Relaxed point defects in Ge2SiO6 (P42/mnm)

Each is one defect in a periodic cell, named by the atoms that it adds and removes. Nearby atoms may have rearranged, and its site needn't be the most stable one. Unless it was free, the lattice is the bulk crystal's, which may come from another functional.

One interstitial Ne atom (Ge20NeO60Si10), loosely relaxed in r2SCAN:
91
Lattice="0 4.3349 8.4093 8.6698 -4.3349 0 4.3349 8.6698 0" pbc="T T T"
O 3.022 -1.243 0.029
O 1.317 1.245 0.034
O 5.183 -0.815 1.306
O 9.488 -0.784 1.311
O 7.839 0.83 1.325
O 3.74 1.022 1.291
O 5.16 3.514 1.313
O 9.499 3.505 1.321
O 7.851 5.117 1.304
O 12.158 5.149 1.309
O 3.513 5.159 1.315
O 4.93 7.645 1.292
Ge 6.503 -2.168 1.381
Ge 6.51 2.179 1.373
Ge 10.828 2.156 1.377
Ge 2.163 2.252 1.388
Ge 6.506 6.418 1.383
Ne 2.165 0.003 2.047
Ge 4.416 0.006 2.782
Ge 8.659 0.009 2.797
O 7.334 2.995 2.846
Ge 4.334 4.335 2.787
Ge 8.681 4.325 2.793
Ge 4.255 8.662 2.787
O 7.328 -1.346 2.853
O 10.007 1.336 2.851
O 5.717 1.353 2.863
O 1.156 1.559 2.882
O 2.982 3.017 2.865
O 5.687 5.654 2.861
O 10.012 5.681 2.851
O 7.512 7.113 2.875
O 2.952 7.318 2.865
O 3.409 0.86 4.137
O 5.261 7.816 4.138
O 7.78 0.895 4.201
Si 2.121 2.204 4.194
Si 6.513 2.177 4.192
Si 10.83 2.157 4.199
O 9.558 3.433 4.197
O 0.891 3.517 4.223
O 5.223 3.452 4.187
O 7.779 5.149 4.217
O 3.449 5.218 4.19
O 12.086 5.197 4.203
Si 6.547 6.465 4.184
Si 10.837 6.503 4.193
O 9.587 7.811 4.199
O 10.012 1.348 5.548
O 5.661 1.357 5.523
O 2.996 2.99 5.528
O 7.326 2.974 5.541
O 5.681 5.689 5.517
O 10.001 5.677 5.52
O 3.005 7.313 5.528
O 7.341 7.32 5.512
O 11.664 7.318 5.525
O 5.672 10.028 5.529
Ge 8.655 0.014 5.602
Ge 4.341 4.34 5.583
Ge 8.682 4.304 5.596
Ge 4.348 8.662 5.577
Ge 8.655 8.689 5.573
Ge 6.491 2.165 6.999
O 7.86 5.151 7.043
Ge 2.171 6.491 7.006
Ge 6.528 6.508 6.977
Ge 10.817 6.491 6.979
O 5.163 7.838 7.042
O 9.478 7.852 7.031
O 3.517 9.496 7.043
O 7.846 9.511 7.048
Ge 6.507 10.856 7
O 7.846 0.828 7.068
O 0.811 3.507 7.062
O 5.148 3.509 7.055
O 9.492 3.491 7.067
O 3.526 5.168 7.055
O 7.384 3.052 8.393
Si 8.66 4.345 8.391
Si 4.374 4.38 8.389
O 5.687 5.611 8.355
O 9.939 5.615 8.382
O 3.039 7.421 8.378
O 7.401 7.388 8.378
O 11.651 7.393 8.358
Si 12.965 8.622 8.395
Si 4.336 8.673 8.376
Si 8.678 8.656 8.38
O 5.638 9.921 8.372
O 9.947 9.951 8.392

One interstitial Ne atom (Ge20NeO60Si10, charge -2), relaxed in r2SCAN:
91
Lattice="0 4.3349 8.4093 8.6698 -4.3349 0 4.3349 8.6698 0" pbc="T T T"
O 3.05 -1.387 0.032
O 7.358 -1.301 0.015
Si 8.624 0.017 0.002
O 5.823 1.068 0.013
O 9.936 1.307 0.006
O 7.364 3.07 0.008
Si 8.656 4.326 0
O 9.954 5.561 0.002
Si 4.335 8.654 0.035
Si 4.271 4.458 0.06
O 1.167 1.207 0.166
O 2.836 3.57 0.359
O 5.127 -0.907 1.348
O 3.508 0.773 1.311
O 5.164 3.535 1.349
O 9.463 3.498 1.338
O 7.831 5.139 1.348
Ge 6.494 -2.203 1.406
O 9.366 -0.861 1.358
O 7.865 0.863 1.357
Ge 6.492 2.15 1.393
Ge 2.126 2.214 1.364
Ge 10.834 2.189 1.394
O 12.107 5.103 1.373
O 3.672 5.409 1.434
Ge 6.468 6.467 1.425
O 5.115 7.778 1.373
Ge 4.305 -0.015 2.784
Ge 8.656 -0.002 2.805
O 10.027 1.326 2.84
Ge 4.31 4.326 2.816
Ge 8.649 4.324 2.81
Ge 4.326 8.669 2.814
O 7.278 -1.329 2.864
O 1.348 1.331 2.861
O 5.66 1.321 2.853
O 2.978 2.977 2.889
O 7.302 2.978 2.866
O 11.608 3.035 2.86
O 5.705 5.636 2.909
O 9.991 5.664 2.879
O 7.318 7.303 2.868
O 3.439 0.858 4.19
O 7.755 0.864 4.185
Si 2.149 2.139 4.189
Si 6.494 2.138 4.197
Si 10.836 2.175 4.18
O 0.856 3.416 4.188
O 5.218 3.411 4.199
O 9.505 3.449 4.193
O 3.46 5.195 4.213
O 7.765 5.221 4.211
O 12.141 5.282 4.188
Si 6.485 6.501 4.213
Si 10.828 6.505 4.198
O 5.241 7.793 4.188
O 9.528 7.768 4.191
O 9.963 1.33 5.417
O 3.006 7.399 5.356
O 5.688 1.292 5.527
O 2.988 2.921 5.506
O 7.312 2.965 5.521
O 10.011 5.678 5.527
O 7.312 7.326 5.533
O 11.635 7.35 5.538
O 5.66 10.006 5.529
Ge 8.687 -0.005 5.589
Ge 4.348 4.262 5.6
Ge 8.634 4.346 5.6
O 5.652 5.677 5.556
Ge 4.31 8.664 5.589
Ge 8.658 8.658 5.59
Ge 6.539 2.112 7.006
Ge 2.1 6.526 6.983
Ge 6.491 6.512 7.014
Ge 10.815 6.502 6.999
Ge 6.492 10.825 6.995
O 7.868 0.809 7.065
O 5.212 3.368 7.054
O 0.829 3.504 7.07
O 9.355 3.565 7.071
O 3.503 4.822 7.053
O 7.836 5.226 7.052
O 9.463 7.827 7.062
O 5.203 7.949 7.052
O 3.51 9.545 7.054
O 7.839 9.479 7.062
Ne 4.152 6.497 8.126
Si 4.341 4.166 8.383
O 11.697 7.412 8.383
O 5.615 9.956 8.402
